Relaxed point defects in Hf2SnN (P63/mmc)

Each is one defect in a periodic cell, named by the atoms that it adds and removes. Nearby atoms may have rearranged, and its site needn't be the most stable one. Unless it was free, the lattice is the bulk crystal's, which may come from another functional.

Nb in place of one Sn atom (Hf36N18NbSn17), relaxed in r2SCAN:
72
Lattice="-9.7565 0 0 4.8783 -8.4494 0 0 0 14.5033" pbc="T T T"
N 0 -5.633 0.004
N -4.878 -2.8 0.015
N -1.626 -2.816 0.004
N 1.626 -2.816 0.004
N -6.49 -0.008 0.015
N -3.267 -0.008 0.015
Hf -3.29 -7.489 1.205
Hf 3.29 -7.489 1.205
Hf -4.878 -4.737 1.205
Hf -1.624 -4.693 1.247
Hf 1.624 -4.693 1.247
Hf 0 -1.88 1.247
Hf 0 -7.498 1.275
Hf -6.515 -1.884 1.275
Hf -3.242 -1.884 1.275
Nb -4.878 -6.572 3.626
Sn -1.745 -6.582 3.626
Sn 1.745 -6.582 3.626
Sn -6.436 -3.853 3.626
Sn -3.32 -3.853 3.626
Sn 0 -3.755 3.626
Sn -4.878 -0.939 3.626
Sn -8.181 -0.831 3.626
Sn -1.575 -0.831 3.626
Hf -3.29 -7.489 6.046
Hf 0 -7.498 5.977
Hf 3.29 -7.489 6.046
Hf -4.878 -4.737 6.046
Hf -1.624 -4.693 6.005
Hf 1.624 -4.693 6.005
Hf -6.515 -1.884 5.977
Hf -3.242 -1.884 5.977
Hf 0 -1.88 6.005
N 0 -5.633 7.248
N -4.878 -2.8 7.237
N -1.626 -2.816 7.248
N 1.626 -2.816 7.248
N -6.49 -0.008 7.237
N -3.267 -0.008 7.237
N -3.241 -5.626 7.263
N 3.241 -5.626 7.263
N 0 -0.013 7.263
Hf -4.878 -6.572 8.53
Hf -1.616 -6.575 8.505
Hf 1.616 -6.575 8.505
Hf 0 -3.755 8.503
Hf -6.506 -3.745 8.505
Hf -3.25 -3.745 8.505
Hf -8.122 -0.946 8.505
Hf -4.878 -0.939 8.493
Hf -1.634 -0.946 8.505
Sn -3.247 -7.514 10.877
Sn 0 -7.516 10.877
Sn 3.247 -7.514 10.877
Sn -4.878 -4.688 10.877
Sn -1.628 -4.695 10.877
Sn 1.628 -4.695 10.877
Sn -6.5 -1.875 10.877
Sn -3.257 -1.875 10.877
Sn 0 -1.875 10.877
Hf -4.878 -6.572 13.225
Hf -1.616 -6.575 13.25
Hf 1.616 -6.575 13.25
Hf 0 -3.755 13.252
Hf -6.506 -3.745 13.25
Hf -3.25 -3.745 13.25
Hf -8.122 -0.946 13.25
Hf -4.878 -0.939 13.262
Hf -1.634 -0.946 13.25
N -3.241 -5.626 14.492
N 3.241 -5.626 14.492
N 0 -0.013 14.492

Nb in place of one N atom (Hf36N17NbSn18), relaxed in r2SCAN:
72
Lattice="-9.7565 0 0 4.8783 -8.4494 0 0 0 14.5033" pbc="T T T"
Nb -4.872 -8.446 1.186
Hf 0.004 -7.456 1.237
Hf 2.81 -7.252 1.226
Hf -2.8 -7.25 1.225
Hf -4.875 -4.701 1.209
Hf -1.577 -4.718 1.236
Hf 1.584 -4.719 1.237
Hf 0.003 -2.391 1.226
Hf -6.509 -1.871 1.209
Hf -3.244 -1.873 1.209
Sn -4.874 -6.582 3.58
Sn -6.505 -3.756 3.598
Sn -3.243 -3.757 3.599
Sn -8.138 -0.93 3.58
Sn -4.875 -0.93 3.599
Sn -1.613 -0.931 3.58
Sn -1.565 -6.536 3.742
Sn 1.573 -6.536 3.742
Sn 0.004 -3.819 3.742
Hf -3.249 -7.509 6.013
Hf 3.256 -7.509 6.013
Hf -4.875 -4.697 5.981
Hf -6.506 -1.873 5.981
Hf -3.245 -1.873 5.981
Hf 0.003 -1.875 6.013
Hf 0.004 -7.528 6.056
Hf -1.64 -4.682 6.056
Hf 1.647 -4.682 6.055
N -4.875 -2.815 7.239
N -4.875 -8.447 7.254
N -6.489 -5.632 7.259
N -3.26 -5.632 7.259
N 0.004 -5.631 7.265
N -8.122 -2.804 7.259
N -1.628 -2.804 7.259
N -6.508 -0.008 7.259
N -3.242 -0.008 7.259
Hf -4.875 -6.572 8.498
Hf -1.63 -6.574 8.517
Hf 1.636 -6.574 8.517
Hf -6.49 -3.747 8.495
Hf -3.26 -3.747 8.495
Hf 0.004 -3.745 8.517
Hf -4.875 -0.95 8.495
Hf -8.129 -0.936 8.498
Hf -1.62 -0.936 8.498
Sn 0.003 -7.543 10.835
Sn -1.652 -4.675 10.835
Sn 1.659 -4.675 10.835
Sn -3.271 -7.522 10.874
Sn 3.278 -7.522 10.874
Sn -4.875 -4.728 10.87
Sn -6.532 -1.858 10.87
Sn -3.218 -1.858 10.869
Sn 0.003 -1.85 10.874
Hf -1.598 -6.556 13.14
Hf 1.606 -6.556 13.14
Hf 0.003 -3.781 13.14
Hf -6.493 -3.749 13.199
Hf -3.257 -3.748 13.199
Hf -4.875 -0.947 13.199
Hf -4.875 -6.612 13.312
Hf -8.163 -0.916 13.312
Hf -1.587 -0.916 13.311
N -1.528 -8.445 14.411
N 1.536 -8.446 14.411
N -6.55 -5.551 14.411
N -3.2 -5.55 14.411
N 0.004 -5.631 14.378
N -8.083 -2.897 14.411
N -1.668 -2.896 14.411
N -4.876 -2.815 14.485

Ni in place of one Hf atom (Hf35N18NiSn18), relaxed in r2SCAN:
72
Lattice="-9.7565 0 0 4.8783 -8.4494 0 0 0 14.5033" pbc="T T T"
N -4.878 -8.444 0.005
N -6.5 -5.635 0.005
N -3.257 -5.635 0.005
N 0 -5.633 0.004
N -4.878 -2.813 0.004
N -1.626 -2.816 0.004
N 1.626 -2.816 0.004
N -6.501 -0.002 0.004
N -3.255 -0.002 0.004
Hf -3.254 -7.51 1.258
Hf 0 -7.509 1.263
Hf 3.254 -7.51 1.258
Hf -4.878 -4.696 1.258
Hf -1.628 -4.695 1.254
Hf 1.628 -4.695 1.254
Hf -6.506 -1.879 1.263
Hf -3.25 -1.879 1.263
Hf 0 -1.875 1.254
Sn -4.878 -6.572 3.636
Sn -1.627 -6.575 3.638
Sn 1.627 -6.575 3.638
Sn -6.501 -3.755 3.638
Sn -3.255 -3.755 3.638
Sn 0 -3.755 3.611
Sn -8.128 -0.936 3.638
Sn -4.878 -0.939 3.64
Sn -1.628 -0.936 3.638
Hf -3.27 -7.5 6.032
Hf 0 -7.519 6.028
Hf 3.27 -7.5 6.032
Hf -4.878 -4.715 6.032
Hf -1.583 -4.669 5.987
Hf 1.583 -4.669 5.987
Hf -6.497 -1.873 6.028
Hf -3.259 -1.873 6.028
Hf 0 -1.927 5.987
N -1.653 -8.434 7.286
N 1.653 -8.434 7.286
N -3.207 -5.607 7.272
N 0 -5.638 7.269
N 3.207 -5.607 7.272
N -8.126 -2.814 7.269
N -4.878 -2.848 7.286
N -1.63 -2.814 7.269
N 0 -0.053 7.272
Ni -4.878 -6.572 7.986
Hf -1.65 -6.551 8.496
Hf 1.65 -6.551 8.496
Hf -6.51 -3.786 8.496
Hf -3.246 -3.786 8.496
Hf 0 -3.755 8.521
Hf -8.16 -0.928 8.496
Hf -4.878 -0.939 8.511
Hf -1.596 -0.928 8.496
Sn -3.304 -7.481 10.844
Sn 3.304 -7.481 10.844
Sn -4.878 -4.754 10.844
Sn 0 -7.505 10.888
Sn -1.646 -4.706 10.879
Sn 1.646 -4.706 10.879
Sn -6.509 -1.881 10.888
Sn -3.247 -1.881 10.888
Sn 0 -1.854 10.879
Hf -4.878 -6.572 13.237
Hf 0 -3.755 13.243
Hf -1.625 -6.578 13.264
Hf 1.625 -6.578 13.264
Hf -6.5 -3.751 13.264
Hf -3.257 -3.751 13.264
Hf -8.125 -0.937 13.264
Hf -4.878 -0.939 13.256
Hf -1.632 -0.937 13.264

Ni in place of one Sn atom (Hf36N18NiSn17), relaxed in r2SCAN:
72
Lattice="-9.7565 0 0 4.8783 -8.4494 0 0 0 14.5033" pbc="T T T"
N 1.636 -8.444 0.045
N -3.237 -5.625 0.002
N -0.001 -5.638 0.005
N 3.243 -5.629 0.011
N -8.127 -2.814 0.006
N -4.881 -2.817 0.035
N -1.631 -2.815 0.005
N -6.506 -0.003 0.035
N 0 -0.011 0.012
Hf -3.291 -7.483 1.237
Hf -4.873 -4.742 1.237
Hf -1.615 -4.688 1.247
Hf -0.009 -7.504 1.275
Hf 3.295 -7.486 1.262
Hf 1.617 -4.691 1.256
Hf -6.516 -1.885 1.285
Hf -3.25 -1.888 1.275
Hf -0.002 -1.888 1.256
Sn -1.768 -6.575 3.627
Sn 1.714 -6.596 3.627
Ni -4.535 -6.358 3.627
Sn -6.435 -3.925 3.627
Sn -3.324 -3.872 3.627
Sn -0.002 -3.758 3.627
Sn -4.9 -0.95 3.627
Sn -1.602 -0.852 3.627
Sn -8.241 -0.798 3.627
Hf -3.29 -7.482 6.018
Hf -0.008 -7.504 5.979
Hf 3.297 -7.485 5.991
Hf -4.872 -4.741 6.018
Hf -1.614 -4.687 6.008
Hf 1.618 -4.69 5.999
Hf -6.515 -1.884 5.969
Hf -3.25 -1.888 5.979
Hf -0.001 -1.887 5.998
N 1.637 -8.443 7.209
N 0 -5.637 7.249
N 3.243 -5.628 7.243
N -8.126 -2.814 7.248
N -4.88 -2.816 7.219
N -1.63 -2.814 7.249
N -6.505 -0.003 7.219
N 0 -0.011 7.243
N -3.236 -5.624 7.252
Hf -4.878 -6.572 8.512
Hf -1.619 -6.576 8.505
Hf 1.627 -6.576 8.492
Hf 0.003 -3.754 8.501
Hf -6.501 -3.749 8.497
Hf -3.252 -3.747 8.505
Hf -8.123 -0.94 8.497
Hf -4.874 -0.936 8.489
Hf -1.629 -0.936 8.492
Sn -3.253 -7.513 10.879
Sn 0.003 -7.512 10.879
Sn 3.256 -7.508 10.879
Sn -4.881 -4.694 10.879
Sn -1.622 -4.692 10.878
Sn 1.63 -4.697 10.879
Sn -6.499 -1.875 10.879
Sn -3.251 -1.874 10.879
Sn 0 -1.873 10.879
Hf -4.879 -6.573 13.246
Hf -1.62 -6.576 13.253
Hf 1.626 -6.576 13.265
Hf -6.502 -3.75 13.26
Hf 0.002 -3.754 13.256
Hf -3.253 -3.748 13.253
Hf -8.125 -0.94 13.26
Hf -4.875 -0.937 13.268
Hf -1.63 -0.937 13.265

Ni in place of one N atom (Hf36N17NiSn18), relaxed in r2SCAN:
72
Lattice="-9.7565 0 0 4.8783 -8.4494 0 0 0 14.5033" pbc="T T T"
N -3.222 -5.581 0
N 3.222 -5.581 0
N -1.656 -2.868 0
N 1.656 -2.868 0
N -4.878 -2.816 0.022
N -6.444 0 0
N -3.312 0 0
Ni 0 0 0
Hf -4.878 -4.697 1.249
Hf -6.507 -1.876 1.249
Hf -3.25 -1.876 1.249
Hf 0 -7.487 1.268
Hf -3.136 -7.443 1.29
Hf 3.136 -7.443 1.29
Hf -1.606 -4.706 1.268
Hf 1.606 -4.706 1.268
Hf 0 -2.012 1.29
Sn -4.878 -6.575 3.625
Sn -6.504 -3.755 3.633
Sn -3.253 -3.755 3.633
Sn -8.134 -0.937 3.625
Sn -4.878 -0.939 3.633
Sn -1.623 -0.937 3.625
Sn -1.596 -6.555 3.673
Sn 1.596 -6.555 3.673
Sn 0 -3.79 3.673
Hf -3.254 -7.512 6.001
Hf 0 -7.517 6.024
Hf 3.254 -7.512 6.001
Hf -4.878 -4.694 5.994
Hf -1.632 -4.691 6.024
Hf 1.632 -4.691 6.024
Hf -6.504 -1.878 5.994
Hf -3.252 -1.878 5.994
Hf 0 -1.876 6.001
N 0 -5.633 7.246
N -3.258 -5.642 7.252
N 3.258 -5.642 7.252
N -4.878 -2.816 7.257
N -1.621 -2.807 7.252
N 1.621 -2.807 7.252
N -6.515 0 7.252
N -3.241 0 7.252
N 0 0 7.252
Hf -4.878 -6.574 8.502
Hf -1.626 -6.572 8.51
Hf 1.626 -6.572 8.51
Hf -6.51 -3.759 8.479
Hf -3.246 -3.759 8.479
Hf 0 -3.755 8.51
Hf -8.132 -0.938 8.502
Hf -4.878 -0.932 8.479
Hf -1.624 -0.938 8.502
Sn -4.878 -4.66 10.83
Sn -6.475 -1.895 10.83
Sn -3.282 -1.895 10.83
Sn -3.255 -7.512 10.878
Sn 0 -7.51 10.87
Sn 3.255 -7.512 10.878
Sn -1.626 -4.694 10.87
Sn 1.626 -4.694 10.87
Sn 0 -1.874 10.878
Hf -4.878 -6.437 13.213
Hf -6.484 -3.743 13.235
Hf -3.273 -3.743 13.235
Hf -8.014 -1.006 13.213
Hf -4.878 -0.963 13.235
Hf -1.743 -1.006 13.213
Hf -1.629 -6.573 13.254
Hf 1.629 -6.573 13.254
Hf 0 -3.752 13.254
N 0 -5.633 14.482
